Relaxed structures: I41/amd ScPO4(110) on P3221 SiO2(10-10)

2 cells of ScPO4(110) on 2 of SiO2(10-10), with [1-1-1] along [0001]; the film is strained by +2.2% and −4.6% in the plane and +1.7% along its normal. The learned potential PET-MAD placed the film on the substrate, for up to three pairs of terminations. DFT then relaxed up to 6 Å on each side of the interface, with the rest of the substrate held and the rest of the film rigid, and the same atoms of each slab alone.

The interface (124 O, 16 P, 16 Sc and 30 Si atoms), relaxed in r2SCAN+rVV10:
186
Lattice="0 5.3827 0 -9.748 0 0 0 0 53.76" pbc="T T F"
O -8.764 3.945 6.725
O -3.89 3.945 6.725
O -6.995 0.761 6.963
O -2.122 0.761 6.963
Si -8.28 5.165 7.514
Si -3.406 5.165 7.514
Si -5.91 1.584 7.732
Si -1.036 1.584 7.732
O -9.342 1.032 7.821
O -4.468 1.032 7.821
O -6.19 2.802 8.676
O -1.316 2.802 8.676
O -7.778 4.863 9.079
O -2.904 4.863 9.079
Si -7.112 3.586 9.774
Si -2.238 3.586 9.774
O -8.122 2.469 10.349
O -3.248 2.469 10.349
O -6.176 4.16 10.96
O -1.302 4.16 10.96
O -5.216 1.18 11.483
O -0.342 1.18 11.483
Si -8.619 1.802 11.728
Si -3.745 1.802 11.728
Si -6.179 0 12.029
Si -1.305 0 12.029
O -7.656 0.604 12.255
O -2.782 0.604 12.255
O -8.641 2.984 12.823
O -3.767 2.984 12.823
O -5.636 4.779 13.421
O -0.762 4.779 13.421
Si -9.575 3.588 13.989
Si -4.701 3.588 13.989
O -5.636 2.398 14.558
O -0.762 2.398 14.558
O -8.641 4.193 15.156
O -3.767 4.193 15.156
O -7.656 1.19 15.724
O -2.782 1.19 15.724
Si -6.179 1.794 15.95
Si -1.305 1.794 15.95
Si -8.616 0 16.25
Si -3.742 0 16.25
O -5.219 0.604 16.476
O -0.345 0.604 16.476
O -6.204 2.984 17.044
O -1.33 2.984 17.044
O -8.073 4.779 17.642
O -3.199 4.779 17.642
Si -7.138 3.588 18.21
Si -2.264 3.588 18.21
O -8.073 2.398 18.779
O -3.199 2.398 18.779
O -6.204 4.193 19.377
O -1.33 4.193 19.377
O -5.219 1.19 19.945
O -0.345 1.19 19.945
Si -8.616 1.794 20.171
Si -3.742 1.794 20.171
Si -6.179 0 20.471
Si -1.305 0 20.471
O -7.656 0.604 20.697
O -2.782 0.604 20.697
O -8.641 2.984 21.265
O -3.767 2.984 21.265
O -5.615 4.793 21.864
O -0.747 4.794 21.864
Si -9.6 3.568 22.419
Si -4.691 3.595 22.438
O -0.825 2.397 22.944
O -5.649 2.449 23.041
O -3.754 4.168 23.62
O -8.71 4.096 23.655
O -7.673 1.109 23.89
O -2.819 1.199 24.042
Si -6.254 1.728 24.343
Si -1.356 1.797 24.341
Si -8.621 0.016 24.602
Si -3.737 0.025 24.655
O -5.236 0.583 24.871
O -0.341 0.641 24.86
O -1.458 2.938 25.471
O -6.518 2.756 25.555
O -3.078 4.931 26.047
O -7.914 4.973 25.989
Si -7.242 3.652 26.66
Si -2.169 3.762 26.669
O -8.595 2.888 27.316
O -0.859 4.398 27.507
O -2.921 2.892 27.753
O -6.333 3.97 27.908
P -9.553 3.595 28.323
O -5.889 1.102 28.822
O -3.344 0.471 28.877
O -0.396 2.491 29.186
O -8.872 4.617 29.221
Sc -2.362 2.172 29.444
Sc -6.895 4.842 29.515
P -4.627 0.814 29.593
O -4.245 2.043 30.472
O -5.021 5.027 30.543
O -6.729 3.324 31.024
O -2.512 3.71 30.982
O -1.58 0.716 31.073
O -7.65 0.939 31.086
P -7.111 2.146 31.888
Sc -4.611 3.512 31.857
P -2.116 4.876 31.858
Sc -9.492 0.82 32.057
O -5.866 1.869 32.737
O -8.364 2.467 32.749
O -0.858 4.539 32.712
O -3.349 5.145 32.73
O -3.429 2.425 33.421
O -5.795 4.593 33.428
O -0.906 1.892 33.454
O -8.322 5.123 33.451
Sc -4.615 0.82 34.29
P -2.177 2.163 34.262
Sc -9.489 3.511 34.29
P -7.051 4.854 34.262
O -6.662 0.672 35.117
O -2.567 0.963 35.116
O -1.788 3.363 35.117
O -7.441 3.654 35.116
O -9.096 2.016 35.798
O -5.006 2.31 35.8
O -4.222 4.708 35.798
O -0.132 5.001 35.8
Sc -7.051 2.166 36.625
Sc -2.177 4.857 36.625
P -9.489 0.818 36.654
P -4.614 3.51 36.654
O -8.23 0.545 37.483
O -0.999 1.092 37.482
O -3.356 3.237 37.483
O -5.873 3.784 37.482
O -3.356 0.547 38.152
O -5.871 1.089 38.15
O -8.23 3.239 38.152
O -0.997 3.78 38.15
P -4.614 0.818 38.98
Sc -2.178 2.166 39.009
P -9.488 3.509 38.98
Sc -7.052 4.857 39.009
O -4.225 2.018 39.835
O -0.13 2.308 39.834
O -9.099 4.709 39.835
O -5.004 5 39.834
O -1.785 0.671 40.516
O -7.443 0.964 40.518
O -6.659 3.362 40.516
O -2.569 3.655 40.518
Sc -9.488 0.82 41.344
Sc -4.614 3.511 41.344
P -7.051 2.164 41.373
P -2.178 4.855 41.373
O -5.796 1.913 42.215
O -8.306 2.414 42.216
O -0.922 4.604 42.215
O -3.432 5.106 42.216
O -3.438 2.407 42.847
O -8.312 5.099 42.847
O -0.915 1.92 42.85
O -5.789 4.612 42.85
P -2.177 2.164 43.67
P -7.051 4.856 43.67
Sc -4.615 0.821 43.764
Sc -9.489 3.513 43.764
O -6.685 0.686 44.524
O -2.548 0.955 44.527
O -1.811 3.377 44.524
O -7.422 3.646 44.527
O -9.203 2.068 45.319
O -4.905 2.267 45.31
O -4.329 4.76 45.319
O -0.031 4.958 45.31
Sc -7.052 2.165 45.934
Sc -2.178 4.856 45.934
P -9.489 0.819 46.215
P -4.615 3.51 46.215
O -8.18 0.766 47.003
O -1.048 0.867 47.01
O -3.306 3.457 47.003
O -5.922 3.558 47.01

The strained slab of I41/amd ScPO4(110) alone (64 O, 16 P and 16 Sc atoms), relaxed in r2SCAN+rVV10:
96
Lattice="0 5.3827 0 -9.748 0 0 0 0 32" pbc="T T F"
O -3.3 0.787 6.822
O -5.918 0.893 6.819
O -8.174 3.478 6.822
O -1.044 3.584 6.819
P -4.61 0.842 7.611
P -9.484 3.533 7.611
Sc -2.173 2.187 7.878
Sc -7.047 4.879 7.878
O -4.323 2.089 8.507
O -0.024 2.289 8.511
O -9.197 4.781 8.507
O -4.898 4.98 8.511
O -1.798 0.709 9.297
O -7.423 0.976 9.296
O -6.671 3.4 9.297
O -2.549 3.667 9.296
Sc -9.484 0.842 10.067
P -7.047 2.188 10.149
Sc -4.61 3.533 10.067
P -2.173 4.879 10.149
O -5.784 1.941 10.972
O -8.309 2.433 10.973
O -0.91 4.632 10.972
O -3.435 5.125 10.973
O -0.914 1.937 11.603
O -3.43 2.436 11.603
O -5.788 4.628 11.603
O -8.304 5.128 11.603
P -2.172 2.186 12.444
P -7.046 4.878 12.444
Sc -4.611 0.843 12.473
Sc -9.485 3.534 12.473
O -6.657 0.695 13.299
O -2.562 0.986 13.298
O -1.783 3.387 13.299
O -7.436 3.677 13.298
O -9.091 2.039 13.98
O -5.002 2.333 13.982
O -4.218 4.731 13.98
O -0.128 5.024 13.982
P -9.484 0.841 14.837
Sc -7.046 2.189 14.808
P -4.61 3.533 14.837
Sc -2.172 4.88 14.808
O -8.225 0.569 15.665
O -0.994 1.115 15.665
O -3.351 3.26 15.665
O -5.868 3.807 15.665
O -3.351 0.57 16.334
O -5.866 1.112 16.333
O -8.225 3.262 16.334
O -0.992 3.803 16.333
P -4.609 0.841 17.163
Sc -2.173 2.189 17.192
P -9.483 3.532 17.163
Sc -7.047 4.88 17.192
O -4.22 2.041 18.018
O -0.125 2.331 18.017
O -9.094 4.732 18.018
O -4.999 5.023 18.017
O -1.78 0.694 18.699
O -7.438 0.987 18.701
O -6.654 3.385 18.699
O -2.564 3.678 18.701
Sc -9.483 0.843 19.526
Sc -4.609 3.535 19.526
P -7.047 2.187 19.556
P -2.173 4.878 19.556
O -5.791 1.936 20.397
O -8.301 2.438 20.399
O -0.917 4.627 20.397
O -3.427 5.129 20.399
O -0.91 1.943 21.033
O -3.433 2.43 21.029
O -5.784 4.635 21.033
O -8.307 5.122 21.029
Sc -4.611 0.844 21.947
P -2.172 2.187 21.853
Sc -9.485 3.536 21.947
P -7.046 4.879 21.853
O -6.68 0.709 22.707
O -2.543 0.978 22.709
O -1.806 3.4 22.707
O -7.417 3.669 22.709
O -9.198 2.092 23.501
O -4.9 2.29 23.493
O -4.324 4.783 23.501
O -0.026 4.982 23.493
Sc -7.047 2.188 24.117
Sc -2.173 4.879 24.117
P -9.485 0.842 24.398
P -4.611 3.534 24.398
O -8.175 0.789 25.186
O -1.043 0.89 25.192
O -3.301 3.48 25.186
O -5.917 3.581 25.192

The interface (124 O, 16 P, 16 Sc and 30 Si atoms), relaxed in r2SCAN+rVV10:
186
Lattice="0 5.3827 0 -9.748 0 0 0 0 53.76" pbc="T T F"
O -5.275 4.505 6.526
O -0.401 4.505 6.526
Si -4.905 3.753 7.777
Si -0.031 3.753 7.777
O -5.613 2.419 8.319
O -0.739 2.419 8.319
O -8.673 4.196 8.873
O -3.799 4.196 8.873
O -7.62 1.178 9.463
O -2.746 1.178 9.463
Si -6.153 1.794 9.709
Si -1.279 1.794 9.709
Si -8.588 5.38 9.985
Si -3.714 5.38 9.985
O -5.193 0.599 10.215
O -0.319 0.599 10.215
O -6.186 2.972 10.811
O -1.312 2.972 10.811
O -8.052 4.76 11.368
O -3.178 4.76 11.368
Si -7.129 3.579 11.971
Si -2.255 3.579 11.971
O -8.072 2.396 12.535
O -3.198 2.396 12.535
O -6.204 4.193 13.136
O -1.33 4.193 13.136
O -5.219 1.19 13.704
O -0.345 1.19 13.704
Si -8.616 1.794 13.93
Si -3.742 1.794 13.93
Si -6.179 0 14.23
Si -1.305 0 14.23
O -7.656 0.604 14.456
O -2.782 0.604 14.456
O -8.641 2.984 15.025
O -3.767 2.984 15.025
O -5.636 4.779 15.622
O -0.762 4.779 15.622
Si -9.575 3.588 16.191
Si -4.701 3.588 16.191
O -5.636 2.398 16.759
O -0.762 2.398 16.759
O -8.641 4.193 17.357
O -3.767 4.193 17.357
O -7.656 1.19 17.925
O -2.782 1.19 17.925
Si -6.179 1.794 18.151
Si -1.305 1.794 18.151
Si -8.616 0 18.451
Si -3.742 0 18.451
O -5.219 0.604 18.677
O -0.345 0.604 18.677
O -6.204 2.984 19.246
O -1.33 2.984 19.246
O -8.073 4.779 19.844
O -3.199 4.779 19.844
Si -7.138 3.588 20.412
Si -2.264 3.588 20.412
O -8.073 2.398 20.98
O -3.199 2.398 20.98
O -6.204 4.193 21.578
O -1.33 4.193 21.578
O -5.219 1.19 22.146
O -0.345 1.19 22.146
Si -8.616 1.794 22.372
Si -3.742 1.794 22.372
Si -1.295 0.011 22.66
Si -6.163 5.374 22.675
O -7.642 0.605 22.896
O -2.78 0.589 22.876
O -8.634 2.962 23.507
O -3.857 2.859 23.563
O -5.589 4.739 24.035
O -0.621 4.909 24.029
Si -9.556 3.66 24.635
Si -4.65 3.623 24.739
O -0.953 2.645 25.115
O -3.418 4.234 25.622
O -5.583 2.763 25.742
O -8.652 4.192 25.899
O -7.665 1.271 26.111
O -2.943 1.387 26.334
O -5.274 0.288 26.513
Si -1.458 2.005 26.498
O -0.503 0.703 26.645
Si -3.707 0.028 26.673
Si -8.744 0.225 26.669
Si -6.18 1.617 26.714
O -1.419 2.99 27.754
O -3.322 4.941 28.214
O -8.423 0.205 28.335
O -6.235 1.753 28.312
O -5.602 4.222 28.912
O -0.986 0.687 29.258
P -4.191 4.432 29.409
P -9.278 0.949 29.474
Sc -6.497 0.443 29.738
O -9.111 2.466 29.665
Sc -1.493 2.765 29.66
O -3.51 3.212 30.036
O -4.315 0.196 30.438
O -8.55 0.318 30.672
O -6.01 1.768 31.271
O -1.108 4.327 31.29
O -1.984 1.444 31.404
O -6.842 4.175 31.365
P -1.576 0.152 32.134
Sc -4.008 1.506 32.089
P -6.427 2.946 32.144
Sc -8.838 4.288 32.188
O -2.863 5.239 32.925
O -0.347 0.417 33.025
O -7.7 2.618 32.956
O -5.15 3.153 32.974
O -5.197 0.448 33.618
O -0.303 3.129 33.637
O -2.834 2.611 33.66
O -7.717 5.321 33.666
P -6.44 0.193 34.475
Sc -8.875 1.541 34.504
P -1.566 2.885 34.475
Sc -4.001 4.232 34.504
O -6.829 1.393 35.33
O -1.176 1.684 35.329
O -1.954 4.085 35.33
O -6.05 4.375 35.329
O -9.268 0.046 36.011
O -3.61 0.34 36.013
O -4.394 2.738 36.011
O -8.484 3.031 36.013
Sc -1.566 0.196 36.839
Sc -6.44 2.887 36.839
P -4.002 1.54 36.868
P -8.876 4.231 36.868
O -5.26 1.267 37.696
O -2.744 1.813 37.696
O -0.386 3.958 37.696
O -7.618 4.505 37.696
O -0.387 1.269 38.365
O -7.62 1.81 38.364
O -5.261 3.96 38.365
O -2.746 4.502 38.364
Sc -6.438 0.195 39.223
P -8.877 1.539 39.194
Sc -1.564 2.887 39.223
P -4.003 4.23 39.194
O -4.391 0.048 40.049
O -8.487 0.338 40.048
O -9.265 2.739 40.049
O -3.613 3.03 40.048
O -1.957 1.392 40.73
O -6.047 1.685 40.732
O -6.832 4.083 40.73
O -1.173 4.377 40.732
P -1.565 0.194 41.587
Sc -4.003 1.541 41.558
P -6.439 2.885 41.587
Sc -8.877 4.233 41.558
O -0.311 0.444 42.43
O -7.695 2.634 42.428
O -5.185 3.136 42.43
O -2.821 5.326 42.428
O -5.179 0.437 43.06
O -2.828 2.642 43.064
O -0.305 3.129 43.06
O -7.702 5.333 43.064
P -6.439 0.194 43.884
P -1.565 2.886 43.884
Sc -8.875 1.543 43.978
Sc -4.001 4.234 43.978
O -6.806 1.407 44.738
O -1.195 1.676 44.74
O -1.932 4.098 44.738
O -6.069 4.367 44.74
O -9.162 0.099 45.532
O -3.711 0.297 45.524
O -4.288 2.79 45.532
O -8.585 2.989 45.524
Sc -1.565 0.195 46.148
Sc -6.439 2.886 46.148
P -4.001 1.54 46.429
P -8.875 4.232 46.429
O -5.311 1.487 47.217
O -2.695 1.588 47.223
O -0.437 4.178 47.217
O -7.569 4.279 47.223
